Relaxed structures: Fm-3m HfN(100) on Pm-3m NbO(100)

9 cells of HfN(100) on 5 of NbO(100), with [01-1] along [012]; the film is strained by −1.7% and −1.7% in the plane and +0.8% along its normal. The learned potential PET-MAD placed the film on the substrate, for up to three pairs of terminations. DFT then relaxed up to 6 Å on each side of the interface, with the rest of the substrate held and the rest of the film rigid, and the same atoms of each slab alone.

The interface (54 Hf, 54 N, 45 Nb and 45 O atoms), relaxed in r2SCAN+rVV10:
198
Lattice="4.2084 8.4168 0 -8.4168 4.2084 0 0 0 38.4" pbc="T T F"
O -4.215 2.11 6.938
O -0.007 2.11 6.938
O -6.321 4.214 6.937
O -2.112 4.214 6.937
O 2.096 4.214 6.937
O -4.215 6.318 6.938
O -0.007 6.318 6.938
O -2.112 8.422 6.937
O 2.096 8.422 6.937
O -4.215 10.527 6.938
Nb -2.105 2.116 7.067
Nb -6.314 6.325 7.067
Nb -2.105 6.325 7.067
Nb 2.103 6.325 7.067
Nb -2.105 10.533 7.067
Nb -4.213 2.11 8.959
Nb -0.005 2.11 8.959
Nb -6.315 4.202 8.96
Nb -2.107 4.202 8.96
Nb 2.101 4.202 8.96
Nb -4.213 6.319 8.959
Nb -0.005 6.319 8.959
Nb -2.107 8.41 8.96
Nb 2.101 8.41 8.96
Nb -4.213 10.527 8.959
O -0.004 0.006 9.129
O -4.212 4.214 9.129
O -0.004 4.214 9.129
O -4.212 8.423 9.129
O -0.004 8.423 9.129
O -4.213 2.107 11.153
Nb -2.107 2.11 11.225
O -0.005 2.107 11.153
O -6.324 4.215 11.153
O -2.115 4.215 11.153
O 2.093 4.215 11.153
Nb -6.316 6.318 11.225
O -4.213 6.315 11.153
Nb -2.107 6.318 11.225
O -0.005 6.315 11.153
Nb 2.101 6.318 11.225
O -2.115 8.424 11.153
O 2.093 8.424 11.153
O -4.213 10.524 11.153
Nb -2.107 10.526 11.225
Nb -0.01 2.108 13.221
Nb 2.099 4.213 13.176
Nb -4.211 10.527 13.222
O -0.006 0.005 13.278
Nb -4.214 2.109 13.289
Nb -6.313 4.168 13.263
O -4.214 4.204 13.281
Nb -2.11 4.225 13.299
O -0.013 4.22 13.259
Nb -4.198 6.312 13.285
Nb -0.023 6.322 13.285
O -4.207 8.414 13.26
Nb -2.11 8.408 13.299
O -0.006 8.43 13.281
Nb 2.093 8.466 13.262
O 2.099 4.214 15.14
O 0.001 2.171 15.245
O -4.22 10.462 15.247
Nb -6.279 6.173 15.301
Nb 2.06 6.462 15.301
Nb -2.161 2.164 15.402
O -6.273 4.142 15.387
O -2.147 4.242 15.433
O -4.231 6.287 15.388
Nb -2.11 6.317 15.413
O 0.012 6.348 15.388
O -2.072 8.392 15.434
O 2.049 8.493 15.386
Nb -2.058 10.47 15.407
O -4.214 2.108 15.492
O -0.007 0.005 16.746
Nb 2.094 4.214 17.089
Nb 0.083 2.344 17.246
O -0.032 4.347 17.289
O -4.193 8.288 17.289
Nb -4.305 10.289 17.251
Nb -4.219 2.112 17.741
Nb -6.748 3.904 17.724
O -4.554 4.218 17.7
Nb -2.274 4.609 17.677
Nb -4.878 6.331 17.744
Nb 0.653 6.308 17.742
Nb -1.944 8.033 17.678
O 0.336 8.423 17.701
Nb 2.529 8.736 17.726
Hf -2.043 2.754 19.861
Hf -4.829 4.229 19.948
Hf 0.603 8.415 19.948
Hf -2.182 9.891 19.857
Hf 2.095 4.218 19.985
Hf -7.669 5.63 19.974
Hf -0.743 5.586 20.035
Hf 3.445 7.014 19.975
Hf -3.483 7.06 20.035
N -4.216 2.114 20.068
N 0.013 3.49 20.148
N -6.981 3.578 20.075
N -2.779 4.875 20.092
N -5.558 6.32 20.114
N 1.333 6.325 20.113
N -1.447 7.77 20.093
N 2.756 9.067 20.074
N -4.239 9.154 20.146
N -2.111 2.801 22.227
N 2.096 4.218 22.25
N -7.714 5.608 22.249
N -2.115 9.844 22.227
Hf -1.429 0.715 22.33
Hf -4.217 2.114 22.32
Hf -7.004 3.513 22.33
N -4.911 4.23 22.257
Hf -2.798 4.884 22.345
N -0.721 5.631 22.28
N -3.505 7.014 22.279
N 3.489 7.036 22.25
Hf -1.428 7.761 22.345
N 0.686 8.415 22.258
Hf -0.01 3.495 22.374
Hf -5.601 6.335 22.358
Hf 1.375 6.31 22.358
Hf -4.215 9.149 22.374
Hf 0.691 1.422 24.567
N -4.217 2.114 24.604
Hf -2.109 2.807 24.578
N -7.027 3.527 24.611
N -0.012 3.516 24.644
Hf -4.918 4.204 24.574
Hf 2.095 4.218 24.577
N -2.819 4.926 24.616
Hf -0.704 5.608 24.577
N -5.613 6.307 24.626
N 1.388 6.337 24.626
Hf -3.521 7.037 24.577
Hf 3.5 7.015 24.567
N -1.406 7.718 24.616
Hf 0.692 8.44 24.574
N -4.214 9.129 24.643
N 2.801 9.117 24.61
Hf -2.115 9.837 24.578
Hf -1.411 0.711 26.853
N 0.693 1.413 26.853
Hf -4.217 2.114 26.853
N -2.113 2.815 26.853
Hf -7.022 3.517 26.853
Hf -0.009 3.517 26.853
N -4.918 4.218 26.853
N 2.096 4.218 26.853
Hf -2.814 4.919 26.853
N -0.71 5.621 26.853
Hf -5.62 6.322 26.853
Hf 1.394 6.322 26.853
N -3.515 7.024 26.853
N 3.498 7.024 26.853
Hf -1.411 7.725 26.853
N 0.693 8.427 26.853
Hf -4.217 9.128 26.853
N -2.113 9.829 26.853
N -1.41 0.71 29.13
Hf 0.692 1.411 29.117
N -4.216 2.112 29.13
Hf -2.113 2.814 29.117
N -7.022 3.515 29.13
N -0.008 3.515 29.13
Hf -4.919 4.217 29.117
Hf 2.095 4.217 29.117
N -2.813 4.918 29.13
Hf -0.71 5.62 29.117
N -5.619 6.321 29.13
N 1.395 6.321 29.13
Hf -3.516 7.023 29.117
Hf 3.498 7.023 29.117
N -1.41 7.724 29.13
Hf 0.692 8.425 29.117
N -4.216 9.127 29.13
Hf -2.113 9.828 29.117
Hf -1.409 0.711 31.287
Hf -4.215 2.114 31.287
Hf -7.021 3.517 31.287
Hf -0.007 3.516 31.287
Hf -2.812 4.919 31.287
Hf -5.618 6.322 31.287
Hf 1.396 6.322 31.287
Hf -1.409 7.725 31.287
Hf -4.215 9.128 31.287
N 0.695 1.412 31.508
N -2.111 2.814 31.508
N -4.916 4.217 31.508
N 2.098 4.217 31.508
N -0.708 5.62 31.508
N -3.513 7.023 31.508
N 3.5 7.023 31.508
N 0.695 8.425 31.508
N -2.111 9.828 31.508

The strained slab of Fm-3m HfN(100) alone (54 Hf and 54 N atoms), relaxed in r2SCAN+rVV10:
108
Lattice="4.2084 8.4168 0 -8.4168 4.2084 0 0 0 25.6" pbc="T T F"
N -1.355 0.728 7.068
N -4.16 2.131 7.067
N -6.966 3.534 7.068
N 0.048 3.534 7.067
N -2.757 4.937 7.068
N -5.563 6.34 7.067
N 1.451 6.34 7.068
N -1.355 7.742 7.068
N -4.16 9.145 7.067
Hf -2.056 2.833 7.269
Hf -4.862 4.236 7.269
Hf -7.667 5.638 7.269
Hf -0.653 5.638 7.269
Hf -3.459 7.041 7.269
Hf -6.265 8.444 7.269
Hf 0.749 8.444 7.269
Hf -2.056 9.847 7.269
Hf -4.862 11.249 7.269
N -2.056 2.833 9.368
N -4.862 4.236 9.368
N -7.667 5.638 9.368
N -0.653 5.639 9.368
N -3.459 7.041 9.368
N -6.264 8.444 9.368
N 0.75 8.444 9.368
N -2.056 9.847 9.368
N -4.862 11.25 9.368
Hf -1.355 0.729 9.47
Hf -4.16 2.131 9.47
Hf -6.966 3.534 9.47
Hf 0.048 3.534 9.47
Hf -2.757 4.937 9.47
Hf -5.563 6.34 9.47
Hf 1.451 6.34 9.47
Hf -1.355 7.743 9.47
Hf -4.16 9.145 9.47
Hf -2.056 2.833 11.605
Hf -4.861 4.236 11.605
Hf -7.667 5.639 11.605
Hf -0.653 5.639 11.605
Hf -3.459 7.042 11.605
Hf -6.264 8.444 11.605
Hf 0.75 8.444 11.605
Hf -2.056 9.847 11.605
Hf -4.861 11.25 11.605
N -1.354 0.729 11.737
N -4.16 2.132 11.738
N -6.965 3.535 11.737
N 0.048 3.535 11.738
N -2.757 4.937 11.737
N -5.563 6.34 11.737
N 1.451 6.34 11.737
N -1.354 7.743 11.737
N -4.16 9.146 11.737
Hf -1.354 0.729 13.93
Hf -4.16 2.132 13.93
N -2.056 2.833 13.93
Hf -6.965 3.535 13.93
Hf 0.049 3.535 13.93
N -4.861 4.236 13.93
Hf -2.757 4.938 13.93
N -7.667 5.639 13.93
N -0.653 5.639 13.93
Hf -5.563 6.34 13.93
Hf 1.451 6.34 13.93
N -3.458 7.042 13.93
Hf -1.354 7.743 13.93
N -6.264 8.444 13.93
N 0.75 8.444 13.93
Hf -4.16 9.146 13.93
N -2.056 9.847 13.93
N -4.861 11.25 13.93
N -1.353 0.728 16.207
N -4.159 2.131 16.207
Hf -2.056 2.832 16.195
N -6.964 3.533 16.207
N 0.05 3.533 16.207
Hf -4.862 4.235 16.195
N -2.756 4.936 16.207
Hf -7.667 5.638 16.195
Hf -0.653 5.638 16.195
N -5.562 6.339 16.207
N 1.452 6.339 16.207
Hf -3.459 7.041 16.195
N -1.353 7.742 16.207
Hf -6.265 8.443 16.195
Hf 0.749 8.443 16.195
N -4.159 9.145 16.207
Hf -2.056 9.846 16.195
Hf -4.862 11.249 16.195
Hf -1.352 0.729 18.365
Hf -4.158 2.132 18.365
Hf -6.963 3.535 18.365
Hf 0.051 3.534 18.365
Hf -2.755 4.937 18.365
Hf -5.561 6.34 18.365
Hf 1.453 6.34 18.365
Hf -1.352 7.743 18.365
Hf -4.158 9.146 18.365
N -2.054 2.832 18.585
N -4.859 4.235 18.585
N -7.665 5.638 18.585
N -0.651 5.638 18.585
N -3.456 7.041 18.585
N -6.262 8.444 18.585
N 0.752 8.443 18.585
N -2.054 9.846 18.585
N -4.859 11.249 18.585

The interface (54 Hf, 54 N, 45 Nb and 45 O atoms), relaxed in r2SCAN+rVV10:
198
Lattice="4.2084 8.4168 0 -8.4168 4.2084 0 0 0 38.4" pbc="T T F"
O -0.009 0.013 6.786
O -4.217 4.221 6.786
O -0.009 4.221 6.786
O -4.217 8.43 6.786
O -0.009 8.43 6.786
Nb -4.215 2.119 7.347
Nb -0.006 2.119 7.347
Nb -6.326 4.194 7.347
Nb -2.117 4.194 7.347
Nb 2.091 4.194 7.347
Nb -4.215 6.328 7.347
Nb -0.006 6.328 7.347
Nb -2.117 8.402 7.347
Nb 2.091 8.402 7.347
Nb -4.215 10.536 7.347
Nb -2.106 2.11 9.236
Nb -6.314 6.318 9.236
Nb -2.106 6.318 9.236
Nb 2.103 6.318 9.236
Nb -2.106 10.527 9.236
O -0.003 2.092 9.399
O -6.324 4.212 9.399
O -2.116 4.212 9.399
O 2.093 4.212 9.399
O -4.211 6.3 9.399
O -0.003 6.3 9.399
O -2.116 8.421 9.399
O 2.093 8.421 9.399
O -4.211 10.509 9.399
O -0.003 10.509 9.399
O -0.003 0.001 11.497
Nb -4.209 2.104 11.525
Nb 0 2.104 11.525
Nb -6.314 4.193 11.525
O -4.211 4.209 11.497
Nb -2.106 4.193 11.525
O -0.003 4.209 11.497
Nb -4.209 6.312 11.525
Nb 0 6.312 11.525
Nb -6.314 8.402 11.525
O -4.211 8.418 11.497
Nb -2.106 8.402 11.525
O -0.003 8.418 11.497
Nb 2.103 8.402 11.525
Nb -4.209 10.521 11.525
Nb -2.111 2.1 13.58
O 0.001 2.116 13.62
O -6.339 4.203 13.635
O -2.1 4.204 13.617
Nb -6.309 6.304 13.583
O -4.21 6.278 13.638
Nb -2.108 6.309 13.576
O 0.001 6.298 13.627
Nb 2.104 6.306 13.578
O -6.29 8.408 13.623
O -2.112 8.408 13.637
O 2.107 8.415 13.624
O -4.208 10.497 13.618
Nb -2.104 10.512 13.585
O -0.007 10.516 13.633
O 0.017 4.219 15.633
O -4.185 8.379 15.649
O 4.183 8.42 15.635
Nb -0.005 2.121 15.745
O -4.231 4.172 15.651
Nb -2.102 4.19 15.721
Nb 0.039 6.301 15.735
O -0.006 8.41 15.7
Nb 2.1 8.461 15.728
Nb -4.218 10.501 15.721
Nb -0.058 10.51 15.746
Nb -6.355 4.184 15.773
Nb -4.193 6.259 15.783
Nb -6.283 8.41 15.755
Nb -2.107 8.367 15.757
Nb -6.311 6.277 17.65
Nb -2.252 2.172 17.682
Nb -1.955 6.224 17.724
Nb 2.159 6.462 17.659
Nb -2.207 10.386 17.741
O -0.008 2.453 17.786
O -6.734 4.16 17.844
O -5.979 8.424 17.796
O -4.335 2.173 17.882
O -1.966 4.19 17.851
O -4.154 5.911 17.852
O 0.125 6.287 17.871
O -2.138 8.29 17.886
O 2.146 8.536 17.867
O -4.248 10.395 17.855
Hf -0.646 3.489 19.693
Hf -4.974 9.18 19.729
Hf -3.546 5.111 19.915
Hf -3.358 12.08 19.896
N -2.719 2.927 20.148
N -1.433 5.692 20.118
Hf 0.636 6.356 20.096
Hf -2.107 7.909 20.084
Hf 2.177 9.103 20.098
N -2.778 9.974 20.114
Hf -0.558 10.64 20.08
N 2.876 7.056 20.161
N 0.035 8.503 20.198
N 0.037 1.471 20.276
N -5.531 4.319 20.28
N 1.368 4.285 20.265
N -4.206 7.189 20.266
Hf -6.293 6.447 20.403
N -0.666 3.602 22.324
N -3.481 5.025 22.282
N 0.719 6.422 22.32
N -2.061 7.828 22.313
N -4.885 9.215 22.311
N 2.126 9.197 22.321
N -0.65 10.608 22.313
N -3.463 12.031 22.288
Hf -2.737 2.918 22.422
Hf -1.396 5.688 22.421
Hf 2.857 7.075 22.417
Hf 0.032 8.513 22.441
Hf -2.79 9.943 22.427
Hf -0.001 1.489 22.482
Hf -5.551 4.28 22.48
Hf 1.405 4.339 22.485
N -6.279 6.41 22.47
Hf -4.151 7.156 22.482
Hf 0.733 6.406 24.629
Hf -2.078 7.818 24.626
Hf 2.143 9.216 24.631
Hf -0.666 10.627 24.629
N -2.772 2.898 24.721
Hf -0.684 3.611 24.668
N -5.58 4.312 24.749
Hf -3.461 5.004 24.65
N -1.366 5.717 24.717
Hf -6.278 6.411 24.669
N -4.18 7.114 24.749
N 2.833 7.115 24.72
N 0.034 8.517 24.725
Hf -4.87 9.232 24.666
N -2.765 9.917 24.719
Hf -3.477 12.008 24.653
N 0.037 1.505 24.751
N 1.436 4.303 24.751
Hf 0.034 1.501 26.947
Hf -2.772 2.904 26.947
N -0.668 3.606 26.947
Hf -5.577 4.307 26.947
Hf 1.437 4.307 26.947
N -3.473 5.008 26.947
Hf -1.369 5.71 26.947
N -6.279 6.411 26.947
N 0.735 6.411 26.947
Hf -4.175 7.113 26.947
Hf 2.839 7.113 26.947
N -2.071 7.814 26.947
Hf 0.034 8.515 26.947
N -4.876 9.217 26.947
N 2.138 9.217 26.947
Hf -2.772 9.918 26.947
N -0.668 10.62 26.947
N -3.473 12.022 26.947
N 0.035 1.5 29.224
N -2.771 2.903 29.224
Hf -0.668 3.605 29.212
N -5.577 4.306 29.224
N 1.437 4.306 29.224
Hf -3.474 5.007 29.212
N -1.368 5.708 29.224
Hf -6.279 6.41 29.212
Hf 0.735 6.41 29.212
N -4.174 7.111 29.224
N 2.84 7.111 29.224
Hf -2.071 7.813 29.212
N 0.035 8.514 29.224
Hf -4.877 9.216 29.212
Hf 2.137 9.216 29.212
N -2.771 9.917 29.224
Hf -0.668 10.619 29.212
Hf -3.474 12.021 29.212
Hf 0.036 1.501 31.381
Hf -2.77 2.904 31.381
Hf -5.576 4.307 31.381
Hf 1.438 4.307 31.381
Hf -1.367 5.71 31.381
Hf -4.173 7.112 31.381
Hf 2.841 7.112 31.381
Hf 0.036 8.515 31.381
Hf -2.77 9.918 31.381
N -0.666 3.605 31.602
N -3.471 5.008 31.602
N -6.277 6.41 31.602
N 0.737 6.41 31.602
N -2.069 7.813 31.602
N -4.874 9.216 31.602
N 2.14 9.216 31.602
N -0.666 10.619 31.602
N -3.471 12.021 31.602
